Relaxed structures from a DFT study of N on O's site in a stack of amorphous ZrO2 between Pt(111) electrodes

They can include metastable forms and reference structures, such as a clean host or a free molecule. Learned potentials proposed many of the starting structures, and made any amorphous part.

A periodic cell (NO89Pt75Zr45), relaxed in r2SCAN:
210
Lattice="10.0476 0 0 0.3865 10.0402 0 0.5247 0.1948 28.5587" pbc="T T T"
Pt 5.469 2.458 0.021
Pt 8.194 3.154 0.045
Pt 0.788 3.789 0.004
Pt 3.509 4.479 0.023
Pt 8.954 5.767 0.1
Pt 5.145 9.826 0.08
Pt 7.006 7.811 0.212
Pt 1.262 7.963 2.126
Pt 1.65 0.587 2.187
Pt 9.364 9.961 2.219
Pt 4.288 1.323 2.286
Pt 7.029 1.967 2.311
Pt 9.726 2.604 2.334
Pt 2.371 3.294 2.315
Pt 5.109 3.996 2.278
Pt 3.144 5.96 2.282
Pt 3.965 8.642 2.312
Pt 7.796 4.637 2.404
Pt 0.48 5.289 2.381
Pt 5.87 6.639 2.394
Pt 8.61 7.298 2.382
Pt 6.664 9.372 2.368
Pt 3.123 0.11 4.538
Pt 8.548 1.436 4.546
Pt 1.211 2.105 4.538
Pt 3.926 2.807 4.539
Pt 4.721 5.472 4.542
Pt 2.737 7.461 4.487
Pt 0.828 9.468 4.478
Pt 5.83 0.809 4.562
Pt 6.651 3.449 4.614
Pt 1.981 4.779 4.637
Pt 10.126 6.818 4.618
Pt 5.49 8.16 4.598
Pt 8.192 8.833 4.579
Pt 9.347 4.125 4.663
Pt 7.467 6.14 4.682
Pt 7.332 0.299 6.823
Pt 10.06 0.932 6.781
Pt 2.728 1.617 6.804
Pt 5.456 2.299 6.825
Pt 3.544 4.274 6.793
Pt 6.254 4.949 6.849
Pt 4.265 6.979 6.757
Pt 2.298 8.965 6.788
Pt 5.022 9.675 6.792
Pt 8.173 2.925 6.926
Pt 0.83 3.578 6.921
Pt 1.559 6.303 6.865
Pt 6.993 7.647 6.868
Pt 9.662 8.287 6.879
Pt 8.962 5.583 7.039
Pt 3.137 5.735 9.036
Pt 1.655 0.585 9.106
Pt 4.293 1.128 9.12
Pt 5.746 6.452 9.086
Pt 3.825 8.485 9.063
Pt 9.011 9.836 9.082
Pt 9.547 2.39 9.211
Pt 5.051 3.776 9.18
Pt 1.111 7.63 9.205
Pt 6.441 9.152 9.159
Pt 6.862 1.792 9.32
Pt 2.445 3.112 9.266
Pt 7.651 4.407 9.304
Pt 0.407 4.964 9.283
Pt 8.358 7.072 9.251
N 0.671 9.47 9.812
O 0.898 7.424 11.315
O 9.656 2.075 11.367
O 0.916 4.609 11.363
O 8.085 6.938 11.385
Zr 3.019 4.708 11.719
Zr 5.771 6.629 11.732
O 3.69 6.673 11.666
Zr 2.638 8.373 11.783
Zr 1.495 1.608 11.941
Zr 9.09 5.136 11.867
O 3.141 0.217 12.003
O 5.111 4.691 12.171
O 8.011 9.64 12.198
Zr 7.853 1.587 12.303
Zr 9.448 8.294 12.483
O 2.965 2.851 12.641
O 7.903 3.738 12.641
O 1.065 9.805 12.586
O 5.292 8.33 12.938
O 5.907 1.976 12.989
Zr 4.741 0.366 13.282
O 9.703 6.287 13.4
O 6.661 6.134 13.482
O 2.384 5.157 13.638
O 2.283 7.894 13.724
Zr 6.188 4.115 13.891
O 1.08 1.88 14.079
O 8.328 1.281 14.22
O 9.713 8.677 14.461
Zr 2.489 3.383 14.668
Zr 1.641 9.736 14.713
O 3.36 0.447 14.752
Zr 1.179 6.465 14.887
Zr 5.775 7.51 14.883
O 4.549 3.48 14.987
O 6.295 9.699 14.993
O 7.833 3.978 15.284
O 0.655 4.138 15.318
Zr 9.318 2.556 15.523
O 5.723 5.576 15.733
O 7.529 7.538 15.748
Zr 8.369 9.566 15.796
O 10.077 0.57 16.081
O 1.647 8.176 16.079
O 2.52 5.698 16.258
O 4.538 8.031 16.398
Zr 4.557 0.136 16.65
Zr 7.696 5.61 16.629
O 9.699 6.019 16.721
O 2.695 3.182 16.845
O 7.839 1.327 16.933
Zr 4.687 4.186 17.042
O 5.033 1.973 17.317
O 2.789 0.279 17.499
O 9.864 2.853 17.486
Zr 1.082 4.554 17.506
O 9.075 8.858 17.517
Zr 2.817 7.533 17.617
O 6.639 4.114 17.728
O 6.241 9.425 18.02
Zr 9.727 0.635 18.171
O 4.292 5.875 18.239
O 1.471 6.38 18.491
O 7.615 6.612 18.451
Zr 2.869 1.968 18.722
Zr 6.749 2.089 18.666
Zr 9.726 7.367 18.834
O 1.139 8.877 18.811
Zr 5.729 7.797 19.087
O 4.463 3.319 19.243
O 1.897 3.778 19.2
O 3.78 8.178 19.342
O 1.107 1.244 19.434
O 8.273 0.752 19.548
O 9.66 5.261 19.629
O 7.553 3.276 20.071
Zr 4.17 5.058 20.237
Zr 7.702 5.154 20.193
O 5.908 6.046 20.234
O 5.911 1.222 20.288
O 3.403 0.818 20.379
O 8.683 8.089 20.539
Zr 2.163 9.46 20.557
O 6.085 8.633 20.942
Zr 0.937 4.197 21.025
O 2.443 5.558 21.01
Zr 7.66 9.946 21.145
O 1.055 7.711 21.257
Zr 4.501 1.852 21.728
O 2.268 2.828 21.75
O 4.942 3.825 21.862
O 0.671 0.322 21.953
O 8.163 5.643 22.096
O 4.447 6.452 22.152
O 3.349 8.74 22.154
O 9.762 3.112 22.31
Zr 9.417 7.362 22.437
O 6.082 0.786 22.715
O 10.608 5.534 22.668
Zr 2.387 6.793 22.691
Zr 5.165 8.307 22.769
O 8.184 8.967 23.041
Zr 1.177 1.747 23.123
O 3.394 1.444 23.509
Zr 5.106 5.06 23.531
Zr 9.005 4.365 23.752
O 2.98 5.01 23.796
O 0.993 7.901 23.843
O 6.892 4.07 23.999
O 6.015 6.842 24.079
O 8.953 1.302 24.192
O 9.007 6.28 24.508
O 3.59 7.563 24.512
Zr 7.137 0.257 24.618
O 5.44 9.398 24.57
O 0.9 3.351 24.806
O 1.435 0.562 25.105
Zr 3.787 0.942 25.38
O 5.755 1.767 25.384
O 4.718 4.554 25.523
Zr 1.896 8.433 25.508
Zr 2.571 4.451 25.66
O 8.599 3.601 25.799
Zr 5.33 7.675 25.825
O 7.304 8.499 25.842
Zr 9.794 1.844 25.936
Zr 6.542 3.617 25.999
Zr 8.583 7.013 26.246
O 2.062 6.327 26.345
O 3.126 2.546 26.412
O 3.7 9.19 26.446
O 8.075 0.843 26.476
O 6.81 5.83 26.503
O 10.115 8.396 26.452
Pt 3.285 2.056 28.444
Pt 2.12 6.608 28.418
Pt 3.021 9.374 28.432
Pt 7.924 0.666 28.502
Pt 0.601 1.338 28.512
Pt 6.735 5.354 28.545
Pt 10.285 8.678 28.495
Pt 4.851 7.308 28.551

A periodic cell (O90Pt75Zr45), relaxed in r2SCAN:
210
Lattice="10.0476 0 0 0.3865 10.0402 0 0.5247 0.1948 28.5587" pbc="T T T"
Pt 5.451 2.45 0.021
Pt 8.18 3.136 0.011
Pt 3.512 4.462 0.03
Pt 8.951 5.754 0.086
Pt 5.115 9.824 0.081
Pt 6.99 7.806 0.196
Pt 1.236 7.966 2.133
Pt 1.63 0.593 2.186
Pt 9.351 9.958 2.215
Pt 4.262 1.329 2.294
Pt 7.021 1.973 2.286
Pt 9.713 2.604 2.319
Pt 2.351 3.298 2.318
Pt 5.082 3.988 2.291
Pt 3.123 5.973 2.262
Pt 3.939 8.656 2.31
Pt 6.647 9.385 2.337
Pt 7.777 4.644 2.36
Pt 0.479 5.282 2.359
Pt 5.84 6.646 2.376
Pt 8.586 7.292 2.366
Pt 5.825 0.831 4.537
Pt 8.541 1.454 4.517
Pt 1.204 2.122 4.542
Pt 4.679 5.495 4.539
Pt 2.714 7.482 4.472
Pt 0.813 9.481 4.488
Pt 3.104 0.122 4.551
Pt 3.916 2.809 4.569
Pt 6.616 3.474 4.572
Pt 9.33 4.155 4.609
Pt 1.965 4.794 4.63
Pt 7.42 6.154 4.647
Pt 10.086 6.844 4.606
Pt 5.473 8.185 4.572
Pt 8.173 8.843 4.554
Pt 4.257 7.031 6.734
Pt 7.363 0.334 6.786
Pt 10.057 0.963 6.779
Pt 2.687 1.627 6.824
Pt 8.149 2.982 6.818
Pt 3.492 4.293 6.8
Pt 6.202 4.976 6.818
Pt 1.546 6.368 6.81
Pt 6.969 7.677 6.843
Pt 2.285 9.016 6.807
Pt 5.039 9.723 6.771
Pt 5.439 2.313 6.855
Pt 0.799 3.62 6.915
Pt 9.612 8.342 6.903
Pt 8.937 5.643 6.971
Pt 3.109 5.832 8.992
Pt 4.176 1.141 9.132
Pt 6.77 1.866 9.149
Pt 9.721 2.53 9.095
Pt 4.961 3.859 9.145
Pt 5.731 6.51 9.079
Pt 1.128 7.852 9.105
Pt 3.859 8.559 9.051
Pt 6.489 9.202 9.092
Pt 9.232 9.782 9.068
Pt 7.67 4.457 9.155
Pt 0.398 5.172 9.206
Pt 1.543 0.505 9.273
Pt 2.37 3.12 9.289
Pt 8.346 7.122 9.268
O 8.421 1.373 10.332
O 0.791 7.802 11.129
O 0.978 5.006 11.188
O 8.066 6.844 11.365
O 3.681 6.84 11.565
Zr 2.997 4.863 11.715
Zr 2.593 8.552 11.682
Zr 5.796 6.657 11.781
Zr 1.426 1.743 11.937
Zr 9.137 4.954 11.924
O 3.129 0.288 12.203
O 5.027 4.8 12.221
O 9.798 2.809 12.265
O 7.916 9.644 12.327
Zr 7.942 1.65 12.439
O 7.552 3.78 12.387
Zr 9.368 8.301 12.472
O 0.899 10.014 12.54
O 2.862 3.003 12.615
O 5.35 8.287 13.024
O 5.966 1.935 13.124
O 9.69 6.255 13.339
Zr 4.835 0.287 13.356
O 6.667 6.143 13.536
O 2.345 5.296 13.607
O 2.153 7.981 13.573
Zr 6.171 4.118 13.897
O 8.404 1.212 14.317
O 1.288 1.844 14.302
O 9.774 8.594 14.473
Zr 2.491 3.512 14.671
Zr 1.706 9.786 14.674
O 3.475 0.212 14.849
Zr 1.14 6.559 14.849
O 4.526 3.502 14.982
Zr 5.832 7.485 14.972
O 6.374 9.652 15.096
O 7.876 3.935 15.2
O 0.64 4.175 15.305
Zr 9.418 2.521 15.545
O 7.605 7.483 15.748
O 5.762 5.544 15.783
Zr 8.447 9.536 15.797
O 1.803 8.208 16.027
O 10.119 0.506 16.114
O 2.491 5.724 16.198
Zr 7.747 5.542 16.628
Zr 4.614 0.132 16.726
O 9.726 6.035 16.736
O 4.76 7.969 16.698
O 2.729 3.213 16.866
O 7.911 1.305 16.978
Zr 4.734 4.131 17.06
O 5.112 1.99 17.279
O 9.928 2.848 17.487
Zr 1.127 4.572 17.488
O 9.085 8.831 17.544
O 2.843 0.298 17.555
Zr 2.831 7.5 17.625
O 6.708 4.087 17.755
Zr 9.741 0.608 18.189
O 4.214 5.764 18.227
O 6.294 9.548 18.185
O 7.617 6.601 18.427
O 1.484 6.364 18.506
Zr 6.782 2.03 18.683
Zr 2.851 1.971 18.758
Zr 9.73 7.344 18.849
O 1.166 8.852 18.801
Zr 5.728 7.789 18.994
O 1.89 3.78 19.209
O 4.475 3.27 19.269
O 3.779 8.114 19.367
O 1.106 1.225 19.47
O 8.297 0.71 19.583
O 9.645 5.266 19.644
O 7.6 3.245 20.068
Zr 4.149 5.038 20.23
Zr 7.672 5.128 20.163
O 5.88 6.042 20.178
O 5.941 1.238 20.347
O 3.416 0.786 20.393
O 8.68 8.053 20.546
Zr 2.179 9.43 20.557
O 6.08 8.601 20.921
Zr 0.913 4.178 21.015
O 2.426 5.529 21.025
Zr 7.645 9.899 21.147
O 1.051 7.686 21.255
Zr 4.504 1.835 21.73
O 2.262 2.806 21.73
O 4.943 3.811 21.862
O 0.686 0.284 21.965
O 8.132 5.605 22.084
O 4.438 6.427 22.144
O 3.345 8.714 22.175
O 9.756 3.079 22.31
Zr 9.4 7.323 22.425
O 6.053 0.723 22.738
O 10.583 5.506 22.665
Zr 2.376 6.771 22.688
Zr 5.176 8.281 22.736
O 8.163 8.919 23.048
Zr 1.181 1.729 23.105
O 3.381 1.444 23.518
Zr 5.083 5.038 23.526
Zr 8.977 4.335 23.729
O 2.96 4.974 23.787
O 0.97 7.87 23.843
O 6.865 4.034 23.995
O 6 6.816 24.074
O 8.917 1.269 24.186
O 8.982 6.247 24.497
O 3.558 7.505 24.534
Zr 7.107 0.216 24.608
O 5.403 9.36 24.57
O 0.884 3.319 24.803
O 1.415 0.532 25.103
Zr 3.767 0.914 25.377
O 5.733 1.733 25.391
O 4.697 4.534 25.528
Zr 1.87 8.405 25.501
Zr 2.546 4.419 25.647
O 8.579 3.571 25.791
Zr 5.29 7.642 25.808
O 7.276 8.472 25.847
Zr 9.775 1.811 25.912
Zr 6.521 3.585 25.986
Zr 8.552 6.983 26.225
O 3.109 2.522 26.413
O 2.032 6.29 26.352
O 3.672 9.164 26.449
O 8.059 0.814 26.472
O 6.794 5.795 26.505
O 10.093 8.361 26.457
Pt 3.269 2.04 28.445
Pt 2.117 6.573 28.413
Pt 2.997 9.347 28.433
Pt 7.903 0.653 28.485
Pt 0.58 1.316 28.509
Pt 1.299 3.959 28.546
Pt 6.734 5.348 28.55
Pt 4.841 7.304 28.547
Pt 10.267 8.655 28.494
